Relaxed structures: Zr3NbAl2C2

The Zr and Nb atoms of Zr3NbAl2C2 were arranged in different patterns on the sites that they share. All patterns used one cell of 16 atoms with 8 of these sites, and the atoms and the lattice relaxed.

Zr3NbAl2C2 (P-6m2), relaxed in PBEsol (VASP):
{"group": "P-6m2", "cell": {"a": 3.237, "c": 28.623}, "sites": [["Al", "1e", "2/3", "1/3", 0], ["Al", "1f", "2/3", "1/3", 0.5], ["Al", "2g", 0, 0, 0.2553], ["C", "2h", "1/3", "2/3", 0.1279], ["C", "2h", "1/3", "2/3", 0.3831], ["Nb", "2g", 0, 0, 0.4244], ["Zr", "2g", 0, 0, 0.0836], ["Zr", "2i", "2/3", "1/3", 0.1724], ["Zr", "2i", "2/3", "1/3", 0.3381]]}

Zr3NbAl2C2 (P-3m1), P-3m1 order with 17% unlike pairs, relaxed in PBEsol (VASP):
{"group": "P-3m1", "cell": {"a": 3.234, "c": 28.683}, "sites": [["Al", "2d", "1/3", "2/3", 0.3727], ["Al", "2d", "1/3", "2/3", 0.8732], ["C", "1a", 0, 0, 0], ["C", "1b", 0, 0, 0.5], ["C", "2c", 0, 0, 0.2445], ["Nb", "2d", "1/3", "2/3", 0.2038], ["Zr", "2d", "1/3", "2/3", 0.0446], ["Zr", "2d", "1/3", "2/3", 0.5445], ["Zr", "2d", "1/3", "2/3", 0.7101]]}

Zr3NbAl2C2 (P-3m1), P-3m1 order with 0% unlike pairs, relaxed in r2SCAN (VASP):
{"group": "P-3m1", "cell": {"a": 3.27, "c": 28.761}, "sites": [["Al", "2d", "1/3", "2/3", 0.1278], ["Al", "2d", "1/3", "2/3", 0.6175], ["C", "1a", 0, 0, 0], ["C", "1b", 0, 0, 0.5], ["C", "2c", 0, 0, 0.2555], ["Nb", "2d", "1/3", "2/3", 0.4594], ["Zr", "2d", "1/3", "2/3", 0.3005], ["Zr", "2d", "1/3", "2/3", 0.7887], ["Zr", "2d", "1/3", "2/3", 0.9556]]}

Zr3NbAl2C2 (P-3m1), P-3m1 order with 0% unlike pairs, relaxed in PBEsol (VASP):
{"group": "P-3m1", "cell": {"a": 3.245, "c": 28.622}, "sites": [["Al", "2d", "1/3", "2/3", 0.1278], ["Al", "2d", "1/3", "2/3", 0.6176], ["C", "1a", 0, 0, 0], ["C", "1b", 0, 0, 0.5], ["C", "2c", 0, 0, 0.2555], ["Nb", "2d", "1/3", "2/3", 0.4596], ["Zr", "2d", "1/3", "2/3", 0.3003], ["Zr", "2d", "1/3", "2/3", 0.7886], ["Zr", "2d", "1/3", "2/3", 0.9557]]}
